Relaxed surfaces of MnRhSb6 (C2/m)

Miller indices refer to the conventional cell with roughly a = 13.2 Å, b = 9.3 Å, c = 9.3 Å, beta = 134.9°. A slab's termination, or an adsorbate's site, needn't be the most stable one. Unless it was free, the lattice is the bulk crystal's, which may come from another functional.

A (10-1) slab (6 Mn, 6 Rh and 36 Sb atoms), relaxed in r2SCAN with the first 16 atoms held:
48
Lattice="9.3929 0 0 0 9.4181 0 0 0 27.0729" pbc="T T F"
Sb 3.206 3.309 11.882
Sb 6.187 3.309 11.882
Sb 3.206 6.2 11.96
Sb 6.187 6.2 11.96
Sb 3.252 0.033 13.411
Sb 6.141 0.033 13.411
Sb 0 1.493 13.363
Sb 0 7.935 13.362
Mn 2.348 2.423 14.277
Mn 7.045 2.423 14.277
Rh 2.348 7.132 14.277
Rh 7.045 7.132 14.277
Sb 1.444 4.813 15.142
Sb 7.949 4.813 15.142
Sb 4.696 3.353 15.191
Sb 4.696 6.33 15.191
Sb 1.455 7.954 7.215
Sb 7.944 7.956 7.216
Sb 1.455 1.428 7.254
Sb 7.945 1.429 7.257
Sb 4.699 6.061 8.601
Sb 4.699 3.252 8.717
Sb 1.368 4.697 9.102
Sb 8.034 4.699 9.118
Rh 2.353 2.359 9.594
Rh 7.045 2.359 9.594
Mn 2.386 7.067 9.556
Mn 7.01 7.069 9.556
Sb 3.256 0.046 10.417
Sb 6.14 0.048 10.418
Sb 0.002 1.491 10.392
Sb 0.002 7.98 10.392
Sb 1.461 1.473 16.596
Sb 7.932 1.473 16.596
Sb 1.453 8.022 16.557
Sb 7.939 8.021 16.557
Sb 4.696 3.27 18.148
Sb 1.435 4.719 18.119
Sb 7.957 4.719 18.119
Sb 4.696 6.207 18.152
Rh 7.106 2.35 18.809
Rh 2.286 2.35 18.809
Mn 2.279 7.158 18.973
Mn 7.113 7.157 18.973
Sb 3.315 0.115 19.519
Sb 6.077 0.115 19.518
Sb 0 1.524 19.757
Sb -0.001 8.088 20.083

A (10-1) slab (6 Mn, 6 Rh and 36 Sb atoms), relaxed in r2SCAN:
48
Lattice="9.3929 0 0 0 9.4181 0 0 0 28.3968" pbc="T T F"
Sb 1.498 0.327 7.768
Sb 7.894 0.328 7.768
Sb 4.697 6.097 8.407
Sb 4.696 3.249 8.641
Sb 1.371 4.682 8.877
Sb 8.021 4.682 8.878
Mn 2.368 7.169 9.365
Mn 7.025 7.17 9.365
Rh 2.352 2.325 9.493
Rh 7.04 2.325 9.493
Sb 0 8.081 10.31
Sb 3.279 0.067 10.445
Sb 6.114 0.067 10.445
Sb -0.001 1.573 10.4
Sb 3.222 3.339 11.772
Sb 6.17 3.339 11.772
Sb 3.221 6.239 11.841
Sb 6.173 6.239 11.84
Sb 0 1.47 13.334
Sb 0 7.95 13.281
Sb 3.254 0.034 13.435
Sb 6.139 0.034 13.435
Mn 2.348 2.423 14.198
Mn 7.045 2.423 14.198
Rh 2.348 7.132 14.198
Rh 7.045 7.132 14.198
Sb 1.442 4.813 14.962
Sb 7.95 4.813 14.962
Sb 4.696 3.377 15.063
Sb 4.697 6.315 15.116
Sb 1.474 1.507 16.625
Sb 7.919 1.507 16.625
Sb 1.476 8.026 16.556
Sb 7.917 8.025 16.557
Sb 4.697 3.273 17.997
Sb 1.418 4.78 17.952
Sb 7.976 4.779 17.952
Sb 4.696 6.184 18.087
Rh 2.344 2.522 18.904
Rh 7.05 2.521 18.904
Mn 2.328 7.096 19.032
Mn 7.064 7.095 19.032
Sb 3.325 0.165 19.52
Sb 6.068 0.164 19.519
Sb 0.001 1.597 19.756
Sb 0 8.167 19.989
Sb 3.198 4.519 20.629
Sb 6.196 4.519 20.629

A (100) slab (6 Mn, 6 Rh and 36 Sb atoms), relaxed in r2SCAN with the first 16 atoms held:
48
Lattice="9.3929 0 0 0 9.4239 0 0 0 27.0602" pbc="T T F"
Sb 1.444 1.445 11.933
Sb 7.949 1.445 11.933
Sb 1.444 7.888 11.879
Sb 7.949 7.888 11.879
Sb 4.696 7.922 13.34
Sb 4.696 1.381 13.449
Sb 3.206 4.613 13.351
Sb 6.187 4.613 13.351
Rh 2.348 2.287 14.26
Rh 7.045 2.287 14.26
Mn 2.348 6.999 14.26
Mn 7.045 6.999 14.26
Sb 0 3.194 15.072
Sb 0 6.076 15.181
Sb 1.49 9.386 15.17
Sb 7.903 9.386 15.17
Sb 3.257 3.233 7.2
Sb 6.133 3.233 7.201
Sb 3.248 6.135 7.233
Sb 6.145 6.135 7.233
Sb 1.41 9.296 8.644
Sb 7.982 9.296 8.642
Sb 0 3.271 8.956
Sb 0 5.973 9.229
Mn 2.352 2.246 9.524
Mn 7.041 2.246 9.525
Rh 2.34 6.993 9.59
Rh 7.053 6.993 9.59
Sb 4.696 7.9 10.338
Sb 3.234 4.656 10.378
Sb 6.159 4.656 10.378
Sb 4.696 1.36 10.466
Sb 3.27 3.145 16.538
Sb 6.123 3.144 16.538
Sb 3.257 6.068 16.59
Sb 6.136 6.068 16.59
Sb 0 3.187 18.049
Sb 1.467 9.273 18.129
Sb 7.926 9.273 18.129
Sb 0 6.059 18.179
Rh 2.412 6.91 18.814
Rh 6.981 6.91 18.814
Mn 2.376 2.301 18.925
Mn 7.017 2.301 18.925
Sb 4.696 7.936 19.417
Sb 4.696 1.252 19.595
Sb 3.264 4.686 19.856
Sb 6.129 4.686 19.857

A (010) slab (6 Mn, 6 Rh and 36 Sb atoms), relaxed in r2SCAN with the first 16 atoms held:
48
Lattice="9.4239 0 0 -0.0915 9.4176 0 0 0 26.9851" pbc="T T F"
Sb 7.952 3.166 11.866
Sb 1.41 3.275 11.866
Sb 7.922 6.142 11.866
Sb 1.381 6.252 11.866
Sb 6.202 0.027 13.311
Sb 3.13 9.39 13.311
Sb 4.719 3.264 13.357
Sb 4.613 6.154 13.357
Mn 2.333 2.354 14.215
Rh 7.045 2.354 14.215
Rh 2.287 7.063 14.215
Mn 6.999 7.063 14.215
Sb 9.371 1.445 15.073
Sb 1.445 4.736 15.119
Sb 7.888 4.682 15.119
Sb -0.038 7.973 15.073
Sb 3.263 1.434 7.186
Sb 6.153 1.473 7.205
Sb 3.182 7.942 7.204
Sb 6.071 7.981 7.185
Sb 1.368 4.741 8.63
Sb 7.964 4.67 8.621
Sb 9.403 1.357 9.109
Sb -0.068 8.053 9.092
Mn 2.341 2.393 9.506
Mn 6.994 7.02 9.504
Rh 7.056 2.348 9.558
Rh 2.279 7.066 9.557
Sb 6.178 0.004 10.334
Sb 3.156 9.409 10.334
Sb 4.731 3.262 10.359
Sb 4.603 6.151 10.359
Sb 3.255 1.404 16.511
Sb 6.117 1.515 16.501
Sb 3.215 7.902 16.501
Sb 6.078 8.013 16.511
Sb 9.334 1.437 18.053
Sb 7.912 4.665 18.071
Sb 1.421 4.752 18.071
Sb -0.001 7.981 18.053
Rh 6.968 2.303 18.74
Rh 2.364 7.115 18.74
Mn 2.349 2.314 18.861
Mn 6.984 7.104 18.862
Sb 4.723 3.331 19.432
Sb 4.609 6.088 19.433
Sb 6.145 0.059 19.761
Sb 3.188 9.359 19.761

A (001) slab (4 Mn, 4 Rh and 24 Sb atoms), relaxed in r2SCAN:
32
Lattice="8.1242 0 0 -2.6944 7.6644 0 0 0 27.7278" pbc="T T F"
Sb 4.632 6.882 7.905
Sb -0.156 1.955 8.336
Sb -0.329 5.675 8.432
Mn 2.131 6.784 8.722
Sb 3.65 1.404 9.448
Sb 5.572 3.634 9.496
Sb 1.654 4.542 10.419
Rh 4.073 5.74 10.434
Rh 1.336 1.941 10.542
Sb -1.722 7 10.565
Sb 5.459 0.115 11.505
Sb 7.143 2.45 11.638
Sb 0.022 5.738 12.568
Sb 2.697 2.078 12.811
Sb 4.383 4.506 12.774
Mn 1.402 7.661 13.826
Mn -1.351 3.855 13.916
Sb 1.077 3.225 14.931
Sb 2.808 5.621 14.968
Sb 5.418 1.916 15.174
Sb -0.047 7.543 16.104
Sb -1.691 5.181 16.237
Sb 7.186 0.69 17.178
Rh 1.399 1.896 17.2
Sb 3.748 3.059 17.323
Rh 4.076 5.738 17.309
Sb 1.592 6.454 18.246
Sb 0.125 3.901 18.294
Mn 5.704 4.251 19.019
Sb 5.473 1.563 19.311
Sb 1.909 0.494 19.406
Sb 4.97 6.643 19.837

A (010) slab (12 Mn, 12 Rh and 72 Sb atoms, net moment 0.2 μB), relaxed in r2SCAN:
96
Lattice="9.4239 0 0 -0.1829 18.8353 0 0 0 28.4293" pbc="T T F"
Sb 3.156 7.9 7.236
Sb 6.049 7.957 7.225
Sb 3.189 10.814 7.192
Sb 6.077 10.872 7.196
Sb 7.955 4.646 8.62
Sb 1.296 14.185 8.569
Sb 1.385 4.746 8.674
Sb 7.858 14.081 8.653
Sb -0.135 17.46 8.997
Sb 9.383 1.385 9.063
Sb 9.31 10.772 9.091
Sb -0.073 8.05 9.153
Mn 6.988 7.01 9.536
Mn 2.253 11.809 9.486
Mn 6.923 16.428 9.526
Mn 2.322 2.419 9.58
Rh 2.267 7.062 9.62
Rh 6.966 11.756 9.564
Rh 2.112 16.405 9.634
Rh 7.137 2.435 9.699
Sb 6.179 0.051 10.234
Sb 3.068 18.785 10.224
Sb 3.152 9.409 10.333
Sb 6.08 9.42 10.328
Sb 4.485 15.551 10.31
Sb 4.762 3.283 10.367
Sb 4.593 6.158 10.42
Sb 4.646 12.674 10.357
Sb 1.329 12.66 11.845
Sb 1.409 3.344 11.926
Sb 7.974 3.256 11.941
Sb 7.91 6.186 11.909
Sb 7.872 12.567 11.896
Sb 7.835 15.479 11.862
Sb 1.271 15.591 11.874
Sb 1.368 6.252 11.96
Sb 6.22 0.04 13.159
Sb 3.039 18.809 13.15
Sb 4.723 3.26 13.344
Sb 3.135 9.369 13.288
Sb 6.088 9.451 13.283
Sb 4.637 12.685 13.34
Sb 4.526 15.574 13.28
Sb 4.594 6.147 13.407
Rh 2.208 16.482 14.15
Mn 2.333 2.354 14.215
Rh 7.045 2.354 14.215
Mn 2.242 11.772 14.215
Rh 6.954 11.772 14.215
Mn 6.919 16.478 14.162
Rh 2.275 7.062 14.28
Mn 6.988 7.066 14.268
Sb -0.11 17.397 15.023
Sb 9.367 1.448 15.085
Sb -0.043 7.97 15.149
Sb 9.27 10.859 15.09
Sb 7.819 14.093 15.147
Sb 1.349 14.175 15.142
Sb 1.444 4.735 15.279
Sb 7.87 4.669 15.27
Sb 3.257 1.365 16.504
Sb 6.116 1.453 16.488
Sb 6.035 10.977 16.534
Sb 3.116 17.292 16.469
Sb 5.997 17.358 16.52
Sb 3.212 7.954 16.555
Sb 6.072 8.065 16.567
Sb 3.155 10.884 16.584
Sb -0.109 17.386 18.009
Sb 9.328 1.426 18.062
Sb -0.002 7.993 18.119
Sb 9.261 10.87 18.072
Sb 1.331 14.135 18.097
Sb 7.827 14.124 18.101
Sb 7.911 4.658 18.195
Sb 1.415 4.759 18.205
Rh 6.954 2.274 18.73
Mn 2.344 2.29 18.849
Rh 2.371 7.139 18.795
Rh 2.216 16.482 18.809
Mn 6.984 7.117 18.903
Mn 2.23 11.735 18.943
Rh 6.942 11.788 18.866
Mn 6.919 16.534 18.894
Sb 4.597 12.772 19.338
Sb 4.557 15.494 19.276
Sb 4.707 3.324 19.366
Sb 4.618 6.084 19.432
Sb 6.135 0.063 19.809
Sb 6.049 9.463 19.777
Sb 3.098 18.798 19.755
Sb 3.187 9.359 19.86
Sb 1.294 12.73 21.237
Sb 7.83 12.673 21.233
Sb 1.327 15.644 21.193
Sb 7.858 15.587 21.204
